Relaxed structures from a DFT study of B on Si's site at the Frank partial of interstitial type in Si (Fd-3m)

They can include metastable forms and reference structures, such as a clean host or a free molecule. Learned potentials proposed many of the starting structures, and made any amorphous part.

The defect in the dipole's cell (BSi623, charge -1), relaxed in r2SCAN:
624
Lattice="20.0514 -20.3168 -0.0005 20.2121 20.3168 -0.0013 0 0 15.3992" pbc="T T T"
Si 25.356 -12.387 0.02
Si 18.648 -9.756 0.018
Si 14.102 -9.181 0.004
Si 20.897 -9.002 0.039
Si 14.129 -6.784 0.043
Si 25.574 6.778 0.042
Si 18.798 9.02 0.038
Si 25.58 9.169 0.002
Si 21.048 9.768 0.017
Si 14.334 12.406 0.019
Si 25.372 -10.042 0.058
Si 27.656 -9.509 0.102
Si 27.653 -7.125 0.118
Si 20.928 -6.649 0.079
Si 29.914 -6.533 0.13
Si 23.209 -5.95 0.1
Si 16.363 -5.904 0.067
Si 23.263 -3.569 0.139
Si 16.381 -3.521 0.118
Si 11.799 -2.815 0.12
Si 18.66 -2.738 0.128
Si 21.044 2.752 0.128
B 27.852 2.885 0.122
Si 23.326 3.522 0.118
Si 16.454 3.605 0.14
Si 23.338 5.904 0.066
Si 16.496 5.982 0.1
Si 9.775 6.567 0.132
Si 18.776 6.669 0.078
Si 12.039 7.15 0.119
Si 12.035 9.534 0.102
Si 14.32 10.062 0.058
Si 29.927 -4.131 0.174
Si 25.552 -2.835 0.166
Si 18.713 -0.365 0.192
Si 20.989 0.379 0.191
Si 14.166 2.897 0.168
Si 9.757 4.169 0.177
Si 25.579 -0.398 0.273
Si 14.176 0.474 0.28
Si 11.915 -0.295 0.425
Si 27.78 0.606 0.386
Si 8.303 -1.341 1.473
Si 31.398 1.356 1.47
Si 6.015 -1.137 1.598
Si 33.681 1.151 1.594
Si 19.747 -19.147 1.749
Si 35.842 -1.942 1.736
Si 33.732 -1.111 1.652
Si 5.955 1.125 1.655
Si 3.846 1.956 1.738
Si 37.812 1.98 1.73
Si 22.09 18.348 1.731
Si 19.943 19.158 1.748
Si 17.551 -15.995 1.835
Si 6.387 -4.773 1.84
Si 8.504 -3.638 1.839
Si 26.844 3.537 1.834
Si 31.121 3.647 1.801
Si 33.259 4.77 1.825
Si 22.132 16.005 1.834
Si 24.115 -16.06 1.869
Si 19.748 -15.203 1.854
Si 13.066 -13.22 1.862
Si 26.441 -13.247 1.944
Si 19.75 -12.871 1.897
Si 15.251 -12.239 1.886
Si 21.985 -12.14 1.919
Si 15.267 -9.881 1.924
Si 10.805 -9.585 1.89
Si 17.495 -9.02 1.946
Si 10.855 -7.204 1.887
Si 33.327 -4.724 1.895
Si 35.624 -4.242 1.867
Si 6.36 4.743 1.898
Si 26.734 5.992 1.95
Si 28.831 7.194 1.876
Si 22.196 9.026 1.945
Si 28.888 9.574 1.887
Si 24.426 9.88 1.923
Si 17.704 12.156 1.918
Si 24.432 12.238 1.886
Si 19.94 12.883 1.896
Si 26.614 13.217 1.865
Si 13.249 13.267 1.944
Si 19.936 15.214 1.852
Si 28.738 -10.431 2.03
Si 22.01 -9.804 1.961
Si 24.285 -9.172 1.985
Si 30.995 -7.477 2.038
Si 24.311 -6.806 2.02
Si 17.517 -6.658 1.988
Si 26.59 -6.179 2.045
Si 12.975 -6.037 1.97
Si 19.78 -5.879 2.006
Si 12.967 -3.599 2.035
Si 19.817 -3.515 2.048
Si 15.227 -2.737 2.05
Si 24.532 2.757 2.022
Si 19.889 3.528 2.047
Si 19.919 5.892 2.006
Si 13.107 6.213 2.047
Si 22.184 6.664 1.985
Si 15.388 6.83 2.021
Si 8.693 7.504 2.041
Si 15.408 9.194 1.985
Si 17.685 9.82 1.96
Si 10.952 10.458 2.03
Si 26.633 -3.768 2.075
Si 28.901 -3.084 2.118
Si 22.105 -2.779 2.065
Si 22.137 -0.404 2.121
Si 17.572 0.423 2.124
Si 17.599 2.8 2.068
Si 10.792 3.16 2.137
Si 13.071 3.804 2.083
Si 15.306 -0.34 2.177
Si 24.403 0.366 2.161
Si 28.792 -0.613 2.355
Si 10.878 0.72 2.425
Si 8.828 -0.07 3.335
Si 30.849 0.093 3.33
Si 5.038 -1.929 3.545
Si 34.653 1.939 3.542
Si 32.524 -1.574 3.568
Si 2.883 -1.16 3.647
Si 36.808 1.172 3.645
Si 7.155 1.596 3.575
Si 20.76 -18.343 3.678
Si 36.844 -1.142 3.66
Si 2.846 1.154 3.663
Si 34.48 4.227 3.742
Si 18.93 18.355 3.677
Si 20.827 -16 3.774
Si 23.044 -15.26 3.796
Si 16.443 -15.232 3.761
Si 16.421 -12.91 3.807
Si 23.076 -12.946 3.841
Si 18.635 -12.101 3.825
Si 11.951 -10.242 3.816
Si 9.706 -6.549 3.802
Si 5.183 -4.219 3.755
Si 9.728 -4.157 3.787
Si 32.245 -3.861 3.815
Si 7.443 3.883 3.82
Si 29.958 4.151 3.784
Si 29.978 6.544 3.795
Si 32.112 7.709 3.793
Si 25.586 9.155 3.844
Si 27.741 10.235 3.812
Si 21.051 12.108 3.825
Si 27.784 12.602 3.794
Si 23.265 12.915 3.807
Si 16.614 12.961 3.84
Si 23.227 15.237 3.765
Si 16.643 15.275 3.795
Si 18.86 16.012 3.773
Si 25.356 -12.386 3.87
Si 25.372 -10.042 3.907
Si 18.645 -9.759 3.867
Si 14.111 -9.171 3.853
Si 20.894 -9.007 3.888
Si 14.132 -6.777 3.892
Si 20.922 -6.656 3.928
Si 23.201 -5.963 3.948
Si 16.367 -5.9 3.916
Si 27.879 2.832 3.907
Si 23.349 3.526 3.942
Si 23.336 5.905 3.912
Si 16.496 5.982 3.949
Si 18.776 6.669 3.927
Si 25.577 6.757 3.871
Si 18.799 9.02 3.888
Si 21.048 9.767 3.866
Si 14.32 10.061 3.908
Si 14.334 12.405 3.869
Si 27.656 -9.508 3.951
Si 27.652 -7.123 3.965
Si 29.913 -6.529 3.974
Si 29.928 -4.124 4.009
Si 23.248 -3.586 3.987
Si 16.384 -3.519 3.967
Si 25.534 -2.87 4.012
Si 11.799 -2.816 3.97
Si 18.663 -2.736 3.977
Si 18.716 -0.363 4.04
Si 20.993 0.381 4.037
Si 21.059 2.752 3.968
Si 14.166 2.897 4.018
Si 16.454 3.605 3.99
Si 9.757 4.169 4.027
Si 9.775 6.567 3.981
Si 12.039 7.15 3.969
Si 12.035 9.534 3.951
Si 25.527 -0.448 4.119
Si 14.176 0.474 4.13
Si 11.916 -0.295 4.275
Si 27.787 0.327 4.257
Si 8.303 -1.342 5.322
Si 31.389 1.355 5.317
Si 6.015 -1.138 5.448
Si 33.675 1.15 5.444
Si 33.73 -1.112 5.498
Si 5.955 1.125 5.505
Si 19.748 -19.147 5.599
Si 35.841 -1.942 5.584
Si 3.845 1.956 5.588
Si 37.813 1.979 5.581
Si 22.09 18.347 5.581
Si 19.943 19.158 5.597
Si 24.114 -16.06 5.719
Si 17.547 -15.995 5.681
Si 19.744 -15.204 5.701
Si 13.072 -13.213 5.716
Si 19.748 -12.872 5.747
Si 15.256 -12.236 5.737
Si 10.806 -9.583 5.741
Si 10.855 -7.202 5.737
Si 6.387 -4.775 5.689
Si 33.327 -4.724 5.744
Si 35.623 -4.242 5.716
Si 8.505 -3.639 5.689
Si 31.18 3.647 5.69
Si 6.359 4.743 5.748
Si 33.297 4.777 5.69
Si 28.838 7.2 5.734
Si 28.885 9.58 5.739
Si 24.434 12.233 5.733
Si 19.94 12.882 5.746
Si 26.615 13.215 5.714
Si 19.937 15.214 5.702
Si 22.132 16.004 5.684
Si 26.44 -13.247 5.794
Si 21.984 -12.142 5.769
Si 15.269 -9.878 5.775
Si 22.008 -9.807 5.81
Si 24.283 -9.177 5.835
Si 17.497 -9.019 5.796
Si 17.517 -6.657 5.838
Si 12.976 -6.036 5.82
Si 26.717 6.036 5.816
Si 22.184 6.663 5.833
Si 22.198 9.025 5.794
Si 15.409 9.194 5.835
Si 17.685 9.819 5.81
Si 24.429 9.873 5.768
Si 17.705 12.155 5.768
Si 13.249 13.267 5.792
Si 28.737 -10.431 5.879
Si 30.995 -7.475 5.884
Si 24.307 -6.812 5.87
Si 26.586 -6.19 5.895
Si 19.779 -5.88 5.856
Si 26.624 -3.782 5.928
Si 12.968 -3.598 5.885
Si 19.815 -3.516 5.898
Si 22.103 -2.783 5.916
Si 15.228 -2.736 5.899
Si 17.605 2.8 5.914
Si 24.472 2.751 5.894
Si 19.897 3.528 5.892
Si 26.732 3.601 5.857
Si 13.072 3.805 5.934
Si 19.92 5.892 5.855
Si 13.107 6.214 5.897
Si 15.389 6.83 5.871
Si 8.692 7.505 5.891
Si 10.951 10.459 5.878
Si 28.902 -3.134 5.981
Si 22.13 -0.406 5.972
Si 15.307 -0.339 6.026
Si 17.574 0.423 5.973
Si 24.397 0.356 6.021
Si 10.793 3.16 5.987
Si 28.813 -0.697 6.262
Si 10.879 0.719 6.275
Si 8.828 -0.07 7.185
Si 30.862 0.085 7.18
Si 5.038 -1.931 7.394
Si 32.534 -1.58 7.421
Si 7.156 1.596 7.425
Si 34.653 1.939 7.391
Si 20.76 -18.343 7.528
Si 2.884 -1.16 7.496
Si 36.843 -1.143 7.509
Si 2.846 1.154 7.512
Si 36.807 1.171 7.494
Si 18.929 18.355 7.526
Si 20.821 -16 7.624
Si 23.04 -15.261 7.646
Si 16.458 -15.231 7.617
Si 5.184 -4.221 7.605
Si 9.728 -4.156 7.637
Si 29.962 4.158 7.642
Si 34.502 4.228 7.607
Si 32.116 7.712 7.647
Si 27.785 12.604 7.645
Si 23.229 15.233 7.614
Si 16.642 15.275 7.645
Si 18.86 16.012 7.622
Si 16.424 -12.909 7.659
Si 23.074 -12.947 7.691
Si 25.354 -12.388 7.72
Si 18.637 -12.1 7.676
Si 11.951 -10.24 7.668
Si 18.645 -9.759 7.718
Si 14.112 -9.17 7.704
Si 20.894 -9.008 7.739
Si 14.132 -6.777 7.742
Si 9.707 -6.548 7.653
Si 32.245 -3.866 7.666
Si 7.444 3.883 7.669
Si 29.982 6.549 7.654
Si 25.566 6.776 7.742
Si 18.8 9.019 7.738
Si 25.581 9.169 7.702
Si 21.051 9.766 7.717
Si 27.741 10.239 7.667
Si 21.053 12.107 7.674
Si 14.333 12.406 7.718
Si 23.268 12.909 7.657
Si 16.613 12.961 7.689
Si 25.37 -10.044 7.758
Si 27.655 -9.511 7.801
Si 27.651 -7.128 7.817
Si 20.921 -6.657 7.778
Si 29.915 -6.544 7.829
Si 23.2 -5.966 7.799
Si 16.366 -5.9 7.767
Si 23.245 -3.589 7.839
Si 16.383 -3.519 7.817
Si 11.8 -2.815 7.82
Si 18.661 -2.737 7.828
Si 21.042 2.752 7.827
Si 27.888 2.827 7.819
Si 23.321 3.529 7.817
Si 16.46 3.605 7.839
Si 23.329 5.909 7.766
Si 16.498 5.982 7.799
Si 9.775 6.568 7.831
Si 18.778 6.668 7.778
Si 12.039 7.152 7.818
Si 12.034 9.536 7.801
Si 14.32 10.062 7.757
Si 29.932 -4.147 7.873
Si 25.531 -2.878 7.865
Si 18.714 -0.364 7.891
Si 20.99 0.379 7.891
Si 14.17 2.898 7.867
Si 9.757 4.169 7.876
Si 25.521 -0.456 7.977
Si 14.177 0.475 7.979
Si 11.916 -0.295 8.125
Si 27.782 0.31 8.119
Si 8.303 -1.342 9.173
Si 31.388 1.35 9.171
Si 6.015 -1.138 9.297
Si 33.675 1.149 9.294
Si 19.747 -19.147 9.449
Si 35.845 -1.943 9.435
Si 33.735 -1.112 9.351
Si 5.956 1.125 9.354
Si 3.846 1.956 9.438
Si 37.812 1.979 9.43
Si 22.09 18.347 9.429
Si 19.943 19.158 9.447
Si 17.546 -15.996 9.542
Si 6.387 -4.775 9.54
Si 8.505 -3.639 9.539
Si 31.179 3.644 9.548
Si 33.296 4.775 9.543
Si 22.132 16.004 9.532
Si 24.114 -16.06 9.568
Si 19.743 -15.204 9.557
Si 13.072 -13.215 9.571
Si 26.44 -13.247 9.644
Si 19.747 -12.873 9.599
Si 15.255 -12.237 9.589
Si 21.983 -12.143 9.62
Si 15.268 -9.879 9.626
Si 10.806 -9.583 9.593
Si 17.496 -9.02 9.647
Si 10.855 -7.203 9.588
Si 33.327 -4.725 9.596
Si 35.623 -4.243 9.567
Si 6.359 4.743 9.597
Si 28.838 7.199 9.593
Si 22.198 9.025 9.647
Si 28.885 9.579 9.593
Si 24.43 9.873 9.631
Si 17.705 12.155 9.617
Si 24.434 12.233 9.589
Si 19.94 12.882 9.595
Si 26.615 13.215 9.567
Si 13.249 13.266 9.643
Si 19.937 15.214 9.551
Si 28.738 -10.431 9.73
Si 22.007 -9.807 9.661
Si 24.282 -9.177 9.685
Si 30.995 -7.477 9.742
Si 24.306 -6.813 9.721
Si 17.517 -6.657 9.688
Si 26.586 -6.191 9.747
Si 12.976 -6.037 9.671
Si 19.779 -5.88 9.707
Si 12.968 -3.598 9.735
Si 19.814 -3.516 9.749
Si 19.921 5.892 9.708
Si 26.716 6.036 9.675
Si 13.107 6.214 9.746
Si 22.184 6.663 9.691
Si 15.389 6.83 9.72
Si 8.692 7.504 9.741
Si 15.409 9.194 9.684
Si 17.685 9.819 9.659
Si 10.952 10.457 9.731
Si 26.623 -3.783 9.783
Si 28.9 -3.137 9.834
Si 22.102 -2.784 9.767
Si 15.228 -2.736 9.75
Si 22.13 -0.407 9.824
Si 17.574 0.423 9.824
Si 17.605 2.8 9.77
Si 24.472 2.751 9.753
Si 10.793 3.16 9.836
Si 19.897 3.528 9.755
Si 26.732 3.602 9.761
Si 13.072 3.805 9.782
Si 15.307 -0.339 9.877
Si 24.396 0.355 9.879
Si 28.812 -0.701 10.122
Si 10.879 0.72 10.125
Si 8.828 -0.07 11.034
Si 30.861 0.082 11.036
Si 5.038 -1.929 11.244
Si 34.65 1.938 11.243
Si 32.536 -1.58 11.271
Si 2.883 -1.16 11.345
Si 36.806 1.172 11.344
Si 7.156 1.596 11.275
Si 20.761 -18.343 11.378
Si 36.845 -1.141 11.36
Si 2.847 1.154 11.362
Si 18.93 18.355 11.376
Si 20.827 -16 11.475
Si 23.044 -15.261 11.496
Si 16.44 -15.235 11.475
Si 16.419 -12.912 11.512
Si 23.076 -12.946 11.541
Si 18.634 -12.102 11.528
Si 11.951 -10.244 11.52
Si 9.706 -6.549 11.504
Si 5.183 -4.219 11.454
Si 9.728 -4.157 11.488
Si 32.243 -3.865 11.517
Si 7.444 3.883 11.518
Si 29.957 4.147 11.503
Si 34.476 4.224 11.474
Si 29.978 6.54 11.512
Si 32.111 7.707 11.501
Si 27.742 10.234 11.522
Si 21.051 12.109 11.524
Si 27.785 12.601 11.497
Si 23.265 12.915 11.506
Si 16.614 12.961 11.539
Si 23.227 15.237 11.463
Si 16.643 15.275 11.495
Si 18.86 16.012 11.472
Si 25.356 -12.387 11.57
Si 25.372 -10.042 11.608
Si 18.644 -9.76 11.569
Si 14.11 -9.172 11.555
Si 20.893 -9.008 11.589
Si 14.132 -6.778 11.593
Si 20.921 -6.657 11.629
Si 23.2 -5.964 11.65
Si 16.366 -5.9 11.617
Si 23.337 5.905 11.62
Si 16.496 5.982 11.649
Si 18.776 6.669 11.629
Si 25.579 6.756 11.616
Si 18.798 9.02 11.588
Si 25.586 9.155 11.561
Si 21.048 9.768 11.567
Si 14.321 10.061 11.607
Si 14.334 12.405 11.569
Si 27.656 -9.509 11.652
Si 27.653 -7.125 11.669
Si 29.914 -6.533 11.684
Si 29.928 -4.13 11.736
Si 23.246 -3.588 11.69
Si 16.383 -3.519 11.668
Si 25.531 -2.873 11.718
Si 11.799 -2.816 11.67
Si 18.662 -2.736 11.679
Si 18.715 -0.363 11.742
Si 20.992 0.381 11.744
Si 21.059 2.753 11.687
Si 27.88 2.835 11.731
Si 14.167 2.897 11.717
Si 23.349 3.527 11.691
Si 16.454 3.606 11.689
Si 9.757 4.169 11.726
Si 9.775 6.567 11.681
Si 12.039 7.15 11.668
Si 12.035 9.534 11.652
Si 25.525 -0.45 11.835
Si 14.176 0.474 11.829
Si 11.915 -0.295 11.975
Si 27.787 0.322 11.976
Si 8.302 -1.341 13.022
Si 31.382 1.353 13.024
Si 6.015 -1.137 13.147
Si 33.669 1.152 13.145
Si 33.735 -1.11 13.202
Si 5.955 1.125 13.205
Si 19.748 -19.147 13.298
Si 35.844 -1.942 13.285
Si 3.845 1.956 13.287
Si 37.814 1.98 13.279
Si 22.09 18.347 13.28
Si 19.943 19.158 13.297
Si 24.115 -16.06 13.418
Si 17.551 -15.996 13.387
Si 19.747 -15.203 13.404
Si 13.062 -13.227 13.426
Si 19.75 -12.871 13.447
Si 15.247 -12.242 13.441
Si 10.805 -9.586 13.444
Si 10.855 -7.205 13.439
Si 6.387 -4.773 13.389
Si 33.327 -4.725 13.445
Si 35.623 -4.242 13.416
Si 8.504 -3.638 13.389
Si 6.36 4.743 13.447
Si 33.25 4.761 13.41
Si 28.889 9.571 13.445
Si 24.431 12.239 13.435
Si 19.94 12.883 13.445
Si 26.614 13.218 13.415
Si 19.936 15.214 13.401
Si 22.132 16.005 13.383
Si 26.441 -13.248 13.494
Si 21.985 -12.141 13.469
Si 15.265 -9.883 13.477
Si 22.009 -9.805 13.511
Si 24.284 -9.174 13.535
Si 17.494 -9.022 13.497
Si 17.517 -6.659 13.538
Si 12.975 -6.038 13.521
Si 31.107 3.633 13.45
Si 26.735 5.984 13.544
Si 22.184 6.664 13.54
Si 28.832 7.189 13.452
Si 22.196 9.026 13.495
Si 15.408 9.194 13.534
Si 17.685 9.82 13.51
Si 24.425 9.881 13.475
Si 17.704 12.156 13.467
Si 13.249 13.266 13.493
Si 28.738 -10.431 13.58
Si 30.996 -7.478 13.59
Si 24.309 -6.809 13.571
Si 26.588 -6.184 13.597
Si 19.779 -5.88 13.557
Si 26.625 -3.775 13.635
Si 12.967 -3.599 13.585
Si 19.816 -3.515 13.599
Si 22.104 -2.78 13.618
Si 15.227 -2.737 13.6
Si 17.599 2.8 13.617
Si 24.53 2.756 13.625
Si 19.889 3.529 13.6
Si 13.071 3.804 13.632
Si 19.919 5.893 13.557
Si 13.107 6.213 13.597
Si 15.388 6.83 13.571
Si 8.693 7.504 13.591
Si 10.952 10.457 13.58
Si 28.89 -3.096 13.697
Si 22.134 -0.404 13.674
Si 15.306 -0.34 13.726
Si 17.572 0.423 13.674
Si 24.397 0.366 13.735
Si 10.792 3.16 13.686
Si 26.844 3.53 13.787
Si 28.782 -0.636 14.012
Si 10.878 0.72 13.975
Si 8.828 -0.07 14.884
Si 30.864 0.082 14.889
Si 5.038 -1.929 15.094
Si 32.535 -1.582 15.12
Si 7.155 1.596 15.124
Si 34.654 1.941 15.089
Si 20.76 -18.343 15.228
Si 2.883 -1.16 15.196
Si 36.843 -1.142 15.21
Si 2.846 1.154 15.212
Si 36.807 1.172 15.193
Si 18.929 18.355 15.227
Si 20.826 -16 15.324
Si 23.044 -15.261 15.346
Si 16.451 -15.231 15.317
Si 5.183 -4.219 15.304
Si 9.727 -4.156 15.337
Si 34.492 4.229 15.306
Si 32.081 7.677 15.347
Si 27.784 12.605 15.344
Si 23.227 15.237 15.314
Si 16.643 15.275 15.344
Si 18.86 16.012 15.322
Si 16.424 -12.909 15.358
Si 23.076 -12.946 15.391
Si 18.638 -12.098 15.376
Si 11.941 -10.265 15.367
Si 9.706 -6.547 15.352
Si 32.243 -3.866 15.366
Si 7.444 3.883 15.368
Si 29.727 4.027 15.36
Si 29.949 6.456 15.355
Si 27.74 10.24 15.366
Si 21.051 12.109 15.374
Si 23.265 12.915 15.356
Si 16.614 12.961 15.389
